Relaxed structures from a DFT study of interstitial F at the 1/2⟨111⟩ screw dislocation in W (Im-3m)

They can include metastable forms and reference structures, such as a clean host or a free molecule. Learned potentials proposed many of the starting structures, and made any amorphous part.

The defect in the dipole's cell (FW693), relaxed in PBEsol with the first 492 atoms held:
694
Lattice="27.0911 -24.573 1.3645 27.0911 24.573 -1.3645 0 0 8.1959" pbc="T T T"
W 27.739 21.22 -1.048
W 14.846 12.286 -0.56
W 38.057 12.286 -0.622
W 18.725 10.058 -0.394
W 18.725 14.513 -0.394
W 34.188 14.516 -0.444
W 18.73 5.598 -0.292
W 22.596 7.825 -0.271
W 30.321 7.82 -0.297
W 26.46 10.053 -0.285
W 22.595 12.285 -0.315
W 30.324 12.285 -0.341
W 26.46 14.517 -0.285
W 22.596 16.746 -0.27
W 30.321 16.75 -0.297
W 26.457 5.587 -0.202
W 26.457 18.983 -0.201
W 30.312 21.222 -0.164
W 18.73 1.13 -0.056
W 9.648 3.382 -0.082
W 22.593 3.359 -0.137
W 26.447 1.117 -0.048
W 26.448 23.455 -0.047
W 9.663 7.834 0.073
W 18.719 -3.354 0.215
W 14.889 -1.138 0.218
W 13.558 5.616 0.33
W 13.552 10.061 0.293
W 4.501 -1.111 0.377
W 36.767 14.515 0.355
W 14.84 -5.6 0.491
W 8.349 1.134 0.536
W 17.436 7.83 0.506
W 17.432 12.285 0.46
W 32.9 12.285 0.502
W 32.897 16.749 0.546
W 38.052 -10.062 0.614
W 4.494 3.365 0.618
W 21.306 10.056 0.584
W 29.036 10.053 0.603
W 25.172 12.285 0.616
W 21.306 14.514 0.584
W 29.035 14.518 0.603
W 13.577 1.143 0.677
W 17.444 3.369 0.681
W 21.307 5.595 0.679
W 29.031 5.586 0.688
W 25.172 7.822 0.658
W 25.172 16.748 0.659
W 29.031 18.985 0.689
W 10.966 -7.831 0.756
W 10.956 -3.378 0.835
W 25.167 3.355 0.781
W 25.166 21.217 0.783
W 21.302 1.125 0.865
W 29.02 1.113 0.852
W 8.365 5.604 0.854
W 7.092 -5.594 1.009
W 29.011 -3.359 1.044
W 17.446 -1.116 1.026
W 25.157 -1.118 0.955
W 25.147 -18.984 1.107
W 25.147 -5.588 1.108
W 21.292 -3.351 1.072
W 12.257 3.415 1.137
W 12.257 7.837 1.137
W 32.874 -18.973 1.198
W 29.008 -16.746 1.177
W 25.144 -14.517 1.191
W 21.28 -12.286 1.248
W 29.009 -12.286 1.222
W 25.144 -10.054 1.192
W 21.283 -7.821 1.204
W 29.009 -7.825 1.177
W 7.067 -1.116 1.246
W 32.879 -14.514 1.3
W 32.879 -10.059 1.301
W 17.422 -5.593 1.263
W 16.141 10.059 1.327
W 35.477 12.286 1.317
W 16.141 14.512 1.328
W 17.416 -10.056 1.35
W 13.556 -3.378 1.437
W 3.211 1.126 1.408
W 16.149 5.603 1.419
W 35.476 16.746 1.351
W 36.758 -12.287 1.467
W 13.547 -7.831 1.515
W 20.017 7.828 1.501
W 23.884 10.054 1.53
W 31.611 10.053 1.461
W 20.015 12.285 1.454
W 27.748 12.285 1.518
W 23.884 14.516 1.531
W 31.611 14.518 1.461
W 20.017 16.743 1.502
W 10.935 1.141 1.594
W 7.069 3.37 1.591
W 23.882 5.591 1.617
W 27.747 7.82 1.56
W 27.747 16.75 1.561
W 23.882 18.98 1.618
W 31.605 18.983 1.552
W 40.643 -10.062 1.658
W 16.163 1.133 1.737
W 20.019 3.365 1.655
W 27.739 3.351 1.683
W 27.739 21.22 1.684
W 9.673 -5.6 1.781
W 23.876 1.121 1.778
W 27.728 -23.452 1.859
W 20.012 -1.111 1.896
W 27.729 -1.121 1.861
W 10.956 5.617 1.943
W 27.721 -18.98 2.021
W 27.722 -5.591 2.021
W 23.865 -3.352 1.955
W 23.857 -16.751 2.078
W 31.587 -16.744 2.137
W 27.72 -14.516 2.108
W 23.856 -12.286 2.12
W 27.72 -10.055 2.108
W 23.857 -7.821 2.079
W 31.587 -7.828 2.138
W 19.999 -5.588 2.088
W 5.793 -3.355 2.058
W 16.145 -3.365 2.138
W 9.624 -1.138 2.056
W 38.057 12.286 2.11
W 31.589 -12.286 2.185
W 19.993 -10.054 2.177
W 1.929 -1.114 2.218
W 14.85 7.834 2.201
W 14.846 12.286 2.172
W 35.463 -14.513 2.311
W 16.127 -12.286 2.321
W 35.463 -10.06 2.311
W 16.128 -7.826 2.288
W 5.783 1.13 2.329
W 52.247 1.117 2.321
W 18.725 10.058 2.338
W 18.725 14.513 2.338
W 34.188 14.516 2.288
W 14.865 3.382 2.354
W 18.73 5.598 2.44
W 30.321 7.82 2.435
W 26.46 10.053 2.447
W 22.595 12.285 2.417
W 30.324 12.285 2.391
W 26.46 14.517 2.447
W 30.321 16.75 2.435
W 39.348 -12.287 2.501
W 12.256 -10.059 2.502
W 12.257 -5.603 2.502
W 12.258 -1.144 2.499
W 26.457 5.587 2.53
W 22.596 7.825 2.461
W 22.596 16.746 2.462
W 26.457 18.983 2.531
W 9.648 3.382 2.65
W 22.593 3.359 2.595
W 30.312 21.222 2.568
W 18.73 1.13 2.676
W 26.447 1.117 2.684
W 26.448 23.455 2.685
W 22.584 -1.114 2.787
W 9.663 7.834 2.805
W 26.437 -21.217 2.856
W 8.368 -3.366 2.867
W 18.719 -3.354 2.947
W 26.438 -3.355 2.857
W 30.297 -18.976 2.959
W 26.432 -16.749 2.979
W 22.568 -14.518 3.035
W 26.432 -12.285 3.023
W 22.568 -10.053 3.035
W 26.432 -7.823 2.98
W 22.573 -5.587 2.95
W 30.297 -5.596 2.959
W 14.889 -1.138 2.95
W 13.552 10.061 3.025
W 34.168 -16.743 3.132
W 30.298 -14.515 3.054
W 18.704 -12.286 3.137
W 30.298 -10.057 3.055
W 18.707 -7.823 3.093
W 34.168 -7.831 3.133
W 4.501 -1.111 3.109
W 13.558 5.616 3.062
W 36.767 14.515 3.087
W 34.172 -12.286 3.178
W 14.84 -5.6 3.223
W 17.436 7.83 3.238
W 17.432 12.285 3.192
W 32.9 12.285 3.234
W 38.052 -14.512 3.345
W 14.837 -10.058 3.283
W 38.052 -10.062 3.346
W 8.349 1.134 3.268
W 21.306 10.056 3.316
W 29.036 10.053 3.335
W 25.172 12.285 3.348
W 21.306 14.514 3.316
W 29.035 14.518 3.335
W 32.897 16.749 3.278
W 13.577 1.143 3.409
W 4.494 3.365 3.35
W 17.444 3.369 3.413
W 21.307 5.595 3.411
W 29.031 5.586 3.42
W 25.172 7.822 3.39
W 25.172 16.748 3.391
W 29.031 18.985 3.421
W 10.966 -7.831 3.488
W 25.167 3.355 3.513
W 25.166 21.217 3.515
W 10.956 -3.378 3.567
W 21.302 1.125 3.597
W 29.02 1.113 3.584
W 8.365 5.604 3.586
W 7.092 -5.594 3.741
W 25.157 -1.118 3.687
W 29.011 -21.213 3.774
W 25.147 -18.984 3.839
W 25.147 -5.588 3.84
W 21.292 -3.351 3.804
W 29.011 -3.359 3.776
W 17.446 -1.116 3.758
W 32.874 -18.973 3.93
W 29.008 -16.746 3.909
W 25.144 -14.517 3.923
W 25.144 -10.054 3.924
W 21.283 -7.821 3.936
W 29.009 -7.825 3.909
W 12.257 3.415 3.869
W 12.257 7.837 3.869
W 32.879 -14.514 4.032
W 21.28 -12.286 3.98
W 29.009 -12.286 3.954
W 32.879 -10.059 4.033
W 17.422 -5.593 3.995
W 7.067 -1.116 3.978
W 35.477 12.286 4.049
W 17.416 -10.056 4.082
W 3.211 1.126 4.14
W 16.141 10.059 4.059
W 16.141 14.512 4.06
W 35.476 16.746 4.083
W 36.758 -12.287 4.199
W 13.547 -7.831 4.247
W 13.556 -3.378 4.169
W 16.149 5.603 4.151
W 20.017 7.828 4.233
W 31.611 10.053 4.193
W 20.015 12.285 4.186
W 31.611 14.518 4.193
W 20.017 16.743 4.234
W 10.935 1.141 4.326
W 7.069 3.37 4.323
W 23.882 5.591 4.349
W 27.747 7.82 4.292
W 23.884 10.054 4.262
W 27.748 12.285 4.25
W 23.884 14.516 4.263
W 27.747 16.75 4.293
W 31.605 18.983 4.283
W 40.643 -10.062 4.39
W 20.019 3.365 4.387
W 27.739 3.351 4.415
W 23.882 18.98 4.35
W 27.739 21.22 4.416
W 9.673 -5.6 4.513
W 16.163 1.133 4.469
W 23.876 1.121 4.51
W 27.728 -23.452 4.591
W 20.012 -1.111 4.628
W 27.729 -1.121 4.593
W 23.865 -3.352 4.687
W 10.956 5.617 4.675
W 27.721 -18.98 4.753
W 23.857 -16.751 4.81
W 27.72 -14.516 4.84
W 27.72 -10.055 4.84
W 23.857 -7.821 4.811
W 19.999 -5.588 4.82
W 27.722 -5.591 4.753
W 5.793 -3.355 4.79
W 9.624 -1.138 4.788
W 38.057 12.286 4.842
W 31.587 -16.744 4.869
W 23.856 -12.286 4.852
W 31.589 -12.286 4.917
W 19.993 -10.054 4.909
W 31.587 -7.828 4.87
W 16.145 -3.365 4.87
W 14.85 7.834 4.933
W 14.846 12.286 4.904
W 35.463 -14.513 5.043
W 35.463 -10.06 5.043
W 16.128 -7.827 5.02
W 1.929 -1.114 4.95
W 34.188 14.516 5.02
W 16.127 -12.286 5.053
W 5.783 1.13 5.061
W 52.247 1.117 5.053
W 14.865 3.382 5.086
W 18.725 10.058 5.07
W 22.595 12.285 5.149
W 30.324 12.285 5.123
W 18.725 14.513 5.07
W 39.348 -12.287 5.233
W 12.256 -10.059 5.234
W 12.257 -5.603 5.234
W 12.258 -1.144 5.231
W 18.73 5.598 5.172
W 22.596 7.825 5.193
W 30.321 7.82 5.167
W 26.46 10.053 5.179
W 26.46 14.517 5.179
W 22.596 16.746 5.194
W 30.321 16.75 5.167
W 22.593 3.359 5.327
W 26.457 5.587 5.262
W 26.457 18.983 5.263
W 30.312 21.222 5.3
W 18.73 1.13 5.408
W 26.447 1.117 5.416
W 9.648 3.382 5.382
W 26.448 23.455 5.417
W 22.584 -1.114 5.519
W 9.663 7.834 5.537
W 26.437 -21.217 5.588
W 8.368 -3.366 5.599
W 26.438 -3.355 5.589
W 30.297 -18.976 5.691
W 26.432 -16.749 5.711
W 26.432 -7.823 5.712
W 22.573 -5.587 5.682
W 30.297 -5.596 5.691
W 18.719 -3.354 5.679
W 14.889 -1.138 5.682
W 22.568 -14.518 5.767
W 30.298 -14.515 5.786
W 26.432 -12.285 5.755
W 22.568 -10.053 5.767
W 30.298 -10.057 5.786
W 18.707 -7.823 5.825
W 4.501 -1.111 5.841
W 13.558 5.616 5.794
W 13.552 10.061 5.757
W 36.767 14.515 5.819
W 34.168 -16.743 5.864
W 18.704 -12.286 5.869
W 34.172 -12.286 5.91
W 34.168 -7.831 5.865
W 17.432 12.285 5.924
W 14.837 -10.058 6.015
W 14.84 -5.6 5.955
W 8.349 1.134 6
W 17.436 7.83 5.97
W 21.306 10.056 6.048
W 32.9 12.285 5.966
W 21.306 14.514 6.048
W 32.897 16.749 6.01
W 38.052 -14.512 6.077
W 38.052 -10.062 6.078
W 13.577 1.143 6.141
W 4.494 3.365 6.082
W 17.444 3.369 6.145
W 21.307 5.595 6.143
W 25.172 7.822 6.122
W 29.036 10.053 6.067
W 25.172 12.285 6.08
W 29.035 14.518 6.067
W 25.172 16.748 6.123
W 10.966 -7.831 6.22
W 25.167 3.355 6.245
W 29.031 5.586 6.152
W 29.031 18.985 6.153
W 25.166 21.217 6.247
W 10.956 -3.378 6.299
W 21.302 1.125 6.329
W 29.02 1.113 6.316
W 8.365 5.604 6.318
W 25.157 -1.118 6.419
W 29.011 -21.213 6.506
W 7.092 -5.594 6.473
W 21.292 -3.351 6.536
W 29.011 -3.359 6.508
W 17.446 -1.116 6.49
W 25.147 -18.984 6.571
W 29.008 -16.746 6.641
W 29.009 -7.825 6.641
W 25.147 -5.588 6.572
W 12.257 3.415 6.601
W 12.257 7.837 6.601
W 32.874 -18.973 6.662
W 25.144 -14.517 6.655
W 21.28 -12.286 6.712
W 29.009 -12.286 6.686
W 25.144 -10.054 6.655
W 21.283 -7.821 6.668
W 17.422 -5.593 6.727
W 7.067 -1.116 6.71
W 32.879 -14.514 6.764
W 17.416 -10.056 6.814
W 32.879 -10.059 6.765
W 16.141 10.059 6.791
W 35.477 12.286 6.781
W 16.141 14.512 6.792
W 35.476 16.746 6.815
W 36.758 -12.287 6.931
W 13.556 -3.378 6.901
W 3.211 1.126 6.872
W 16.149 5.603 6.883
W 31.611 10.053 6.925
W 20.015 12.285 6.918
W 31.611 14.518 6.926
W 13.547 -7.831 6.979
W 20.017 7.828 6.965
W 27.747 7.82 7.024
W 23.884 10.054 6.994
W 27.748 12.285 6.982
W 23.884 14.516 6.995
W 20.017 16.743 6.966
W 27.747 16.75 7.025
W 31.605 18.983 7.016
W 40.643 -10.062 7.122
W 10.935 1.141 7.058
W 7.069 3.37 7.055
W 20.019 3.365 7.119
W 27.739 3.351 7.147
W 23.882 5.591 7.081
W 23.882 18.98 7.082
W 9.673 -5.6 7.245
W 16.163 1.133 7.201
W 23.876 1.121 7.242
W 27.728 -23.452 7.323
W 27.729 -1.121 7.325
W 23.865 -3.352 7.419
W 20.012 -1.111 7.36
W 10.956 5.617 7.407
W 27.721 -18.98 7.485
W 23.857 -16.751 7.542
W 23.857 -7.821 7.543
W 27.722 -5.591 7.485
W 5.793 -3.355 7.522
W 9.624 -1.138 7.52
W 31.587 -16.744 7.601
W 27.72 -14.516 7.572
W 23.856 -12.286 7.584
W 31.589 -12.286 7.649
W 19.993 -10.054 7.641
W 27.72 -10.055 7.572
W 31.587 -7.828 7.602
W 19.999 -5.588 7.552
W 16.145 -3.365 7.602
W 1.929 -1.114 7.682
W 14.85 7.834 7.665
W 35.463 -14.513 7.775
W 16.127 -12.286 7.785
W 35.463 -10.06 7.775
W 16.128 -7.827 7.752
W 5.783 1.13 7.793
W 52.247 1.117 7.785
W 14.865 3.382 7.819
W 39.348 -12.287 7.966
W 12.256 -10.059 7.966
W 12.257 -5.603 7.966
W 12.258 -1.144 7.963
W 26.437 -21.217 8.32
W 8.368 -3.366 8.331
W 26.438 -3.355 8.321
W 22.584 -1.114 8.251
W 30.297 -18.976 8.423
W 26.432 -16.749 8.443
W 26.432 -7.823 8.444
W 22.573 -5.587 8.414
W 30.297 -5.596 8.423
W 22.568 -14.518 8.499
W 30.298 -14.515 8.518
W 26.432 -12.285 8.487
W 22.568 -10.053 8.499
W 30.298 -10.057 8.519
W 34.168 -16.743 8.596
W 18.704 -12.286 8.601
W 34.172 -12.286 8.642
W 18.707 -7.823 8.557
W 34.168 -7.831 8.597
W 14.837 -10.058 8.748
W 38.052 -14.512 8.809
W 29.011 -21.213 9.238
W 34.186 10.058 -0.436
W 30.308 3.35 -0.158
W 44.511 5.593 -0.098
W 40.646 3.362 0.131
W 34.159 -3.371 0.234
W 40.637 7.836 0.17
W 47.117 -3.372 0.268
W 38.019 -1.173 0.271
W 43.288 -1.173 0.274
W 50.97 -1.123 0.406
W 36.765 10.06 0.367
W 47.116 1.107 0.512
W 36.754 5.604 0.463
W 38.044 -5.62 0.568
W 32.894 7.825 0.557
W 36.689 1.133 0.734
W 32.875 3.355 0.712
W 47.092 5.59 0.718
W 21.31 18.974 0.673
W 41.941 -7.841 0.825
W 43.236 3.342 0.757
W 41.963 -3.416 0.929
W 43.222 7.834 0.929
W 32.87 -1.134 0.977
W 45.825 -5.606 1.057
W 39.347 10.063 1.149
W 21.284 -16.75 1.203
W 32.874 -5.6 1.201
W 49.688 -3.363 1.22
W 39.336 5.618 1.173
W 36.737 -3.388 1.287
W 45.832 -1.139 1.274
W 42.078 0.976 1.285
W 39.229 1.077 1.267
W 17.417 -14.514 1.354
W 36.753 -7.837 1.435
W 49.679 1.114 1.411
W 35.472 7.829 1.373
W 13.547 -12.284 1.532
W 35.442 3.366 1.54
W 45.817 3.352 1.561
W 31.601 5.589 1.562
W 40.647 -5.629 1.676
W 40.677 -1.304 1.816
W 31.585 1.11 1.755
W 44.528 -7.835 1.862
W 35.444 -1.14 1.928
W 41.932 5.615 1.875
W 41.928 10.063 1.926
W 23.868 -21.22 1.951
W 31.584 -3.367 1.988
W 44.54 -3.377 2.007
W 19.994 -14.517 2.178
W 35.455 -5.605 2.221
W 48.401 -1.131 2.214
W 38.054 7.836 2.152
W 44.542 1.108 2.349
W 38.018 3.383 2.292
W 34.186 10.058 2.296
W 48.386 3.35 2.429
W 34.174 5.595 2.401
W 39.345 -7.843 2.496
W 39.337 -3.438 2.481
W 34.144 1.113 2.634
W 30.308 3.351 2.574
W 44.52 5.601 2.628
W 43.241 -5.612 2.758
W 30.301 -1.128 2.779
F 40.652 1.417 2.808
W 22.575 -18.985 2.946
W 40.633 3.517 2.883
W 40.636 7.842 2.902
W 34.159 -3.371 2.967
W 47.115 -3.371 2.999
W 38.048 -1.152 2.995
W 43.244 -1.137 3.035
W 18.709 -16.747 3.092
W 50.969 -1.123 3.137
W 36.764 10.06 3.098
W 47.108 1.108 3.241
W 36.751 5.607 3.192
W 38.043 -5.62 3.303
W 32.893 7.824 3.288
W 32.873 3.354 3.443
W 47.095 5.592 3.449
W 21.309 18.973 3.404
W 36.682 1.131 3.469
W 43.266 3.39 3.491
W 41.94 -7.838 3.557
W 41.96 -3.396 3.675
W 32.871 -1.133 3.708
W 43.22 7.834 3.662
W 45.824 -5.604 3.787
W 21.285 -16.75 3.934
W 32.874 -5.599 3.933
W 39.339 5.626 3.917
W 39.346 10.064 3.882
W 36.74 -3.376 4.02
W 49.687 -3.363 3.952
W 45.829 -1.141 4.002
W 17.417 -14.513 4.086
W 49.68 1.112 4.141
W 35.47 7.831 4.105
W 36.753 -7.837 4.168
W 13.547 -12.284 4.264
W 39.14 1.176 4.282
W 35.438 3.37 4.275
W 45.824 3.358 4.3
W 31.601 5.589 4.294
W 40.647 -5.62 4.408
W 42.078 1.172 4.355
W 31.586 1.11 4.487
W 44.527 -7.834 4.594
W 40.654 -1.151 4.606
W 41.939 5.624 4.62
W 23.868 -21.22 4.683
W 31.584 -3.367 4.721
W 44.541 -3.379 4.738
W 35.439 -1.137 4.659
W 41.928 10.062 4.659
W 19.994 -14.517 4.91
W 48.401 -1.131 4.943
W 38.05 7.839 4.886
W 35.456 -5.602 4.951
W 38.007 3.395 5.032
W 34.186 10.057 5.028
W 44.567 1.108 5.083
W 34.172 5.596 5.133
W 39.346 -7.839 5.227
W 39.348 -3.403 5.208
W 48.39 3.352 5.159
W 30.308 3.351 5.306
W 34.146 1.114 5.366
W 44.516 5.6 5.36
W 43.24 -5.613 5.489
W 30.301 -1.127 5.511
W 40.64 3.393 5.6
W 40.635 7.837 5.636
W 22.576 -18.985 5.678
W 34.159 -3.371 5.698
W 47.117 -3.371 5.73
W 38.016 -1.15 5.732
W 18.709 -16.746 5.825
W 43.267 -1.165 5.753
W 36.765 10.06 5.831
W 50.97 -1.122 5.869
W 36.749 5.613 5.927
W 38.047 -5.615 6.032
W 47.127 1.109 5.972
W 32.893 7.825 6.021
W 21.309 18.974 6.136
W 36.677 1.136 6.21
W 32.875 3.354 6.176
W 43.254 3.386 6.234
W 47.093 5.591 6.182
W 41.94 -7.839 6.288
W 41.957 -3.395 6.398
W 32.87 -1.133 6.44
W 43.222 7.832 6.398
W 45.825 -5.606 6.519
W 39.347 10.063 6.614
W 21.284 -16.75 6.666
W 32.875 -5.599 6.665
W 49.688 -3.362 6.684
W 45.84 -1.14 6.733
W 39.342 5.608 6.654
W 17.417 -14.514 6.817
W 36.742 -3.382 6.751
W 35.47 7.829 6.838
W 36.754 -7.836 6.899
W 39.278 1.138 6.871
W 42.009 1.11 6.92
W 49.68 1.112 6.876
W 13.547 -12.284 6.996
W 35.442 3.368 7.006
W 45.822 3.353 7.029
W 31.601 5.589 7.025
W 40.647 -5.623 7.139
W 31.586 1.11 7.218
W 44.528 -7.835 7.325
W 40.666 -1.176 7.336
W 41.931 5.604 7.342
W 23.868 -21.221 7.415
W 35.433 -1.135 7.391
W 41.927 10.062 7.39
W 31.584 -3.367 7.452
W 44.546 -3.389 7.467
W 19.994 -14.517 7.642
W 38.053 7.838 7.615
W 35.456 -5.604 7.683
W 48.401 -1.132 7.678
W 44.586 1.102 7.792
W 38.022 3.39 7.753
W 39.344 -3.419 7.935
W 48.389 3.352 7.892
W 34.173 5.595 7.866
W 39.346 -7.84 7.958
W 34.138 1.114 8.101
W 43.243 -5.619 8.22
W 30.3 -1.127 8.243
W 22.575 -18.985 8.411
W 18.709 -16.748 8.557
